Relaxed surfaces of YbB4 (P4/mbm)

Miller indices refer to the conventional cell with roughly a = 7.1 Å, c = 4.0 Å. A slab's termination, or an adsorbate's site, needn't be the most stable one. Unless it was free, the lattice is the bulk crystal's, which may come from another functional.

A (221) slab (64 B and 16 Yb atoms), relaxed in RPBE with the first 35 atoms held:
80
Lattice="10.11 0 0 5.055 9.5517 0 0 0 23.3014" pbc="T T F"
B 5.055 0.066 9.885
B 10.11 0.066 9.885
B 2.528 3.356 9.991
B 5.758 8.024 10.164
B 9.407 8.024 10.164
Yb 4.4 5.539 10.32
Yb 10.765 5.539 10.32
B 5.758 3.054 10.476
B 9.407 3.054 10.476
B 12.638 7.722 10.649
B 5.055 1.46 10.755
B 10.11 1.46 10.755
B 3.975 2.854 10.796
B 11.19 2.854 10.796
Yb 2.528 0.416 10.876
B 6.706 7.258 11.392
B 8.459 7.258 11.392
Yb 7.583 4.548 11.909
B 6.135 2.11 11.988
B 9.03 2.11 11.988
B 5.055 3.504 12.03
B 10.11 3.504 12.03
B 12.638 6.794 12.136
B 4.352 1.911 12.309
B 10.813 1.911 12.309
Yb 10.765 8.977 12.465
Yb 14.51 8.977 12.465
B 5.758 6.492 12.621
B 9.407 6.492 12.621
B 7.583 1.608 12.793
B 5.055 4.898 12.9
B 10.11 4.898 12.9
B 3.975 6.292 12.941
B 11.19 6.292 12.941
Yb 2.528 3.855 13.02
Yb 12.638 7.125 7.709
B 4.031 4.763 7.806
B 11.134 4.763 7.806
B 5.014 6.066 7.793
B 10.151 6.066 7.793
B 5.66 4.587 8.14
B 9.505 4.587 8.14
B 2.528 0.007 8.214
Yb 4.441 2.181 8.258
Yb 10.724 2.181 8.258
B 2.528 4.208 8.383
B 10.828 9.191 8.359
B 14.447 9.191 8.359
B 5.061 7.582 8.472
B 10.104 7.582 8.472
B 6.09 9 8.582
B 9.075 9 8.582
Yb 7.583 6.517 8.668
B 6.709 3.769 9.187
B 8.456 3.769 9.187
Yb 7.583 1.073 9.735
B 11.178 8.202 9.831
B 14.097 8.202 9.831
B 1.654 1.172 13.576
B 3.401 1.172 13.576
Yb 7.583 8 14.107
B 6.124 5.544 14.156
B 9.041 5.544 14.156
B 5.084 6.966 14.267
B 10.081 6.966 14.267
B 7.583 0.752 14.413
B 4.413 5.341 14.481
B 10.752 5.341 14.481
B 0.606 0.388 14.635
B 4.449 0.388 14.635
Yb 5.643 2.79 14.553
Yb 9.522 2.79 14.553
B 7.583 4.959 14.558
B 6.07 0.218 14.985
B 9.095 0.218 14.985
B 5.014 8.459 14.978
B 10.151 8.459 14.978
Yb 12.638 7.366 15.093
B 3.285 4.687 15.445
B 11.88 4.687 15.445

A (221) slab (64 B and 16 Yb atoms), relaxed in RPBE with the first 46 atoms held:
80
Lattice="10.11 0 0 5.055 9.5517 0 0 0 23.3014" pbc="T T F"
B 5.014 6.066 6.543
B 10.151 6.066 6.543
Yb 12.638 7.125 6.459
B 4.031 4.763 6.556
B 11.134 4.763 6.556
B 5.66 4.587 6.89
B 9.505 4.587 6.89
B 2.528 0.007 6.964
Yb 4.441 2.181 7.008
Yb 10.724 2.181 7.008
B 2.528 4.208 7.133
B 10.828 9.191 7.109
B 14.447 9.191 7.109
B 5.061 7.582 7.222
B 10.104 7.582 7.222
B 6.09 9 7.332
B 9.075 9 7.332
Yb 7.583 6.517 7.418
B 6.709 3.769 7.937
B 8.456 3.769 7.937
Yb 7.583 1.073 8.485
B 5.055 0.066 8.635
B 10.11 0.066 8.635
B 11.178 8.202 8.581
B 14.097 8.202 8.581
B 2.528 3.356 8.741
B 5.758 8.024 8.914
B 9.407 8.024 8.914
Yb 4.4 5.539 9.07
Yb 10.765 5.539 9.07
B 5.758 3.054 9.226
B 9.407 3.054 9.226
B 12.638 7.722 9.399
B 5.055 1.46 9.505
B 10.11 1.46 9.505
B 3.975 2.854 9.546
B 11.19 2.854 9.546
Yb 2.528 0.416 9.626
B 6.706 7.258 10.142
B 8.459 7.258 10.142
B 6.135 2.11 10.738
B 9.03 2.11 10.738
Yb 7.583 4.548 10.659
B 5.055 3.504 10.78
B 10.11 3.504 10.78
B 12.638 6.794 10.886
B 4.346 1.911 11.057
B 10.819 1.911 11.057
Yb 10.777 8.923 11.121
Yb 14.498 8.923 11.121
B 5.757 6.524 11.388
B 9.408 6.524 11.388
B 7.583 1.655 11.591
Yb 2.528 3.854 11.72
B 5.046 4.911 11.65
B 10.119 4.911 11.65
B 3.988 6.314 11.706
B 11.177 6.314 11.706
B 1.66 1.183 12.32
B 3.395 1.183 12.32
B 6.124 5.549 12.906
B 9.041 5.549 12.906
Yb 7.583 8.02 12.853
B 5.089 6.973 13.026
B 10.076 6.973 13.026
B 7.583 0.78 13.169
B 4.415 5.347 13.233
B 10.75 5.347 13.233
B 0.597 0.392 13.344
B 4.458 0.392 13.344
Yb 5.638 2.797 13.297
Yb 9.527 2.797 13.297
B 7.583 4.964 13.307
B 6.075 0.222 13.707
B 9.09 0.222 13.707
B 5.006 8.471 13.71
B 10.159 8.471 13.71
Yb 12.638 7.381 13.833
B 3.284 4.681 14.183
B 11.881 4.681 14.183

A (221) slab with N added as an adsorbate (64 B, 1 N and 16 Yb atoms), relaxed in RPBE with the first 42 atoms held:
81
Lattice="10.11 0 0 5.055 9.5517 0 0 0 23.3014" pbc="T T F"
B 3.285 4.687 6.606
B 11.88 4.687 6.606
Yb 12.638 7.366 6.958
B 6.07 0.218 7.067
B 9.095 0.218 7.067
B 5.014 8.459 7.073
B 10.151 8.459 7.073
B 0.606 0.388 7.417
B 4.449 0.388 7.417
Yb 5.643 2.79 7.499
Yb 9.522 2.79 7.499
B 7.583 4.959 7.494
B 7.583 0.752 7.638
B 4.413 5.341 7.57
B 10.752 5.341 7.57
B 5.084 6.966 7.785
B 10.081 6.966 7.785
B 6.124 5.544 7.896
B 9.041 5.544 7.896
Yb 7.583 8 7.944
B 1.654 1.172 8.475
B 3.401 1.172 8.475
Yb 2.528 3.855 9.031
B 3.975 6.292 9.111
B 11.19 6.292 9.111
B 5.055 4.898 9.152
B 10.11 4.898 9.152
B 7.583 1.608 9.258
B 5.758 6.492 9.431
B 9.407 6.492 9.431
Yb 10.765 8.977 9.587
Yb 14.51 8.977 9.587
B 4.352 1.911 9.743
B 10.813 1.911 9.743
B 12.638 6.794 9.916
B 5.055 3.504 10.022
B 10.11 3.504 10.022
B 6.135 2.11 10.063
B 9.03 2.11 10.063
Yb 7.583 4.548 10.142
B 6.706 7.258 10.659
B 8.459 7.258 10.659
Yb 2.528 0.403 11.175
B 5.08 1.437 11.301
B 10.085 1.438 11.3
B 3.976 2.846 11.256
B 11.189 2.846 11.256
B 12.637 7.641 11.383
B 5.757 3.058 11.573
B 9.408 3.058 11.572
Yb 4.399 5.575 11.635
Yb 10.767 5.576 11.635
B 5.697 8.012 11.958
B 9.469 8.012 11.961
B 2.527 3.301 12.099
Yb 7.582 1.219 12.155
B 11.187 8.118 12.155
B 14.087 8.118 12.154
B 5.172 0.076 12.267
B 9.994 0.075 12.264
B 6.717 3.778 12.843
B 8.448 3.777 12.843
Yb 7.583 6.538 13.382
B 6.058 8.996 13.501
B 9.1 8.996 13.496
B 5.001 7.592 13.623
B 10.163 7.596 13.629
B 11.291 9.059 13.627
B 13.992 9.059 13.627
B 2.528 4.188 13.673
Yb 4.407 2.218 13.763
Yb 10.756 2.219 13.762
B 5.664 4.589 13.869
B 9.501 4.59 13.867
B 7.58 9.55 13.877
B 4.04 4.738 14.216
B 11.125 4.738 14.215
B 5.002 6.049 14.25
B 10.164 6.049 14.249
N 12.641 9.386 14.174
Yb 12.638 6.917 14.375

A (221) slab with N added as an adsorbate (64 B, 1 N and 16 Yb atoms), relaxed in RPBE with the first 46 atoms held:
81
Lattice="10.11 0 0 5.055 9.5517 0 0 0 23.3014" pbc="T T F"
B 5.014 6.066 6.543
B 10.151 6.066 6.543
Yb 12.638 7.125 6.459
B 4.031 4.763 6.556
B 11.134 4.763 6.556
B 5.66 4.587 6.89
B 9.505 4.587 6.89
B 2.528 0.007 6.964
Yb 4.441 2.181 7.008
Yb 10.724 2.181 7.008
B 2.528 4.208 7.133
B 10.828 9.191 7.109
B 14.447 9.191 7.109
B 5.061 7.582 7.222
B 10.104 7.582 7.222
B 6.09 9 7.332
B 9.075 9 7.332
Yb 7.583 6.517 7.418
B 6.709 3.769 7.937
B 8.456 3.769 7.937
Yb 7.583 1.073 8.485
B 5.055 0.066 8.635
B 10.11 0.066 8.635
B 11.178 8.202 8.581
B 14.097 8.202 8.581
B 2.528 3.356 8.741
B 5.758 8.024 8.914
B 9.407 8.024 8.914
Yb 4.4 5.539 9.07
Yb 10.765 5.539 9.07
B 5.758 3.054 9.226
B 9.407 3.054 9.226
B 12.638 7.722 9.399
B 5.055 1.46 9.505
B 10.11 1.46 9.505
B 3.975 2.854 9.546
B 11.19 2.854 9.546
Yb 2.528 0.416 9.626
B 6.706 7.258 10.142
B 8.459 7.258 10.142
B 6.135 2.11 10.738
B 9.03 2.11 10.738
Yb 7.583 4.548 10.659
B 5.055 3.504 10.78
B 10.11 3.504 10.78
B 12.638 6.794 10.886
B 4.348 1.912 11.059
B 10.817 1.912 11.059
Yb 10.775 8.924 11.116
Yb 14.5 8.924 11.116
B 5.746 6.522 11.391
B 9.419 6.522 11.391
B 7.582 1.652 11.581
Yb 2.528 3.836 11.662
B 5.034 4.902 11.665
B 10.131 4.902 11.665
B 3.979 6.319 11.702
B 11.186 6.319 11.702
B 1.663 1.219 12.337
B 3.392 1.219 12.337
Yb 7.582 8.016 12.848
B 6.13 5.548 12.907
B 9.035 5.548 12.907
B 5.084 6.966 13.046
B 10.081 6.966 13.046
B 7.583 0.761 13.151
B 4.386 5.352 13.218
B 10.779 5.352 13.218
B 0.6 0.401 13.348
B 4.455 0.401 13.348
Yb 5.703 2.775 13.269
Yb 9.462 2.775 13.269
B 7.583 4.938 13.321
B 6.071 0.22 13.695
B 9.094 0.22 13.695
B 5.021 8.475 13.713
B 10.144 8.475 13.713
Yb 12.638 7.517 13.773
B 3.419 4.679 14.325
B 11.746 4.68 14.325
N 2.528 4.197 15.274

A (221) slab (64 B and 16 Yb atoms), relaxed in RPBE with the first 42 atoms held:
80
Lattice="10.11 0 0 5.055 9.5517 0 0 0 23.3014" pbc="T T F"
B 3.285 4.687 6.606
B 11.88 4.687 6.606
Yb 12.638 7.366 6.958
B 6.07 0.218 7.067
B 9.095 0.218 7.067
B 5.014 8.459 7.073
B 10.151 8.459 7.073
B 0.606 0.388 7.417
B 4.449 0.388 7.417
Yb 5.643 2.79 7.499
Yb 9.522 2.79 7.499
B 7.583 4.959 7.494
B 7.583 0.752 7.638
B 4.413 5.341 7.57
B 10.752 5.341 7.57
B 5.084 6.966 7.785
B 10.081 6.966 7.785
B 6.124 5.544 7.896
B 9.041 5.544 7.896
Yb 7.583 8 7.944
B 1.654 1.172 8.475
B 3.401 1.172 8.475
Yb 2.528 3.855 9.031
B 3.975 6.292 9.111
B 11.19 6.292 9.111
B 5.055 4.898 9.152
B 10.11 4.898 9.152
B 7.583 1.608 9.258
B 5.758 6.492 9.431
B 9.407 6.492 9.431
Yb 10.765 8.977 9.587
Yb 14.51 8.977 9.587
B 4.352 1.911 9.743
B 10.813 1.911 9.743
B 12.638 6.794 9.916
B 5.055 3.504 10.022
B 10.11 3.504 10.022
B 6.135 2.11 10.063
B 9.03 2.11 10.063
Yb 7.583 4.548 10.142
B 6.706 7.258 10.659
B 8.459 7.258 10.659
Yb 2.528 0.42 11.129
B 5.059 1.444 11.283
B 10.106 1.444 11.283
B 3.977 2.858 11.255
B 11.188 2.858 11.255
B 12.638 7.697 11.429
B 5.766 3.043 11.579
B 9.399 3.043 11.579
Yb 4.386 5.589 11.64
Yb 10.779 5.589 11.64
B 5.735 7.993 11.927
B 9.43 7.993 11.928
B 2.527 3.313 12.098
B 5.07 0.052 12.165
B 10.095 0.052 12.165
B 11.186 8.195 12.23
B 14.089 8.195 12.23
Yb 7.583 1.076 12.309
B 6.715 3.75 12.865
B 8.45 3.75 12.865
Yb 7.583 6.505 13.369
B 6.086 8.999 13.47
B 9.079 8.999 13.47
B 5.057 7.578 13.595
B 10.108 7.578 13.595
B 2.528 4.187 13.671
B 10.834 9.185 13.699
B 14.441 9.185 13.699
B 2.527 0.004 13.822
Yb 4.442 2.178 13.781
Yb 10.723 2.178 13.781
B 5.655 4.582 13.874
B 9.51 4.582 13.874
B 4.029 4.756 14.214
B 11.136 4.756 14.214
B 5.01 6.054 14.24
B 10.155 6.054 14.24
Yb 12.637 7.091 14.332
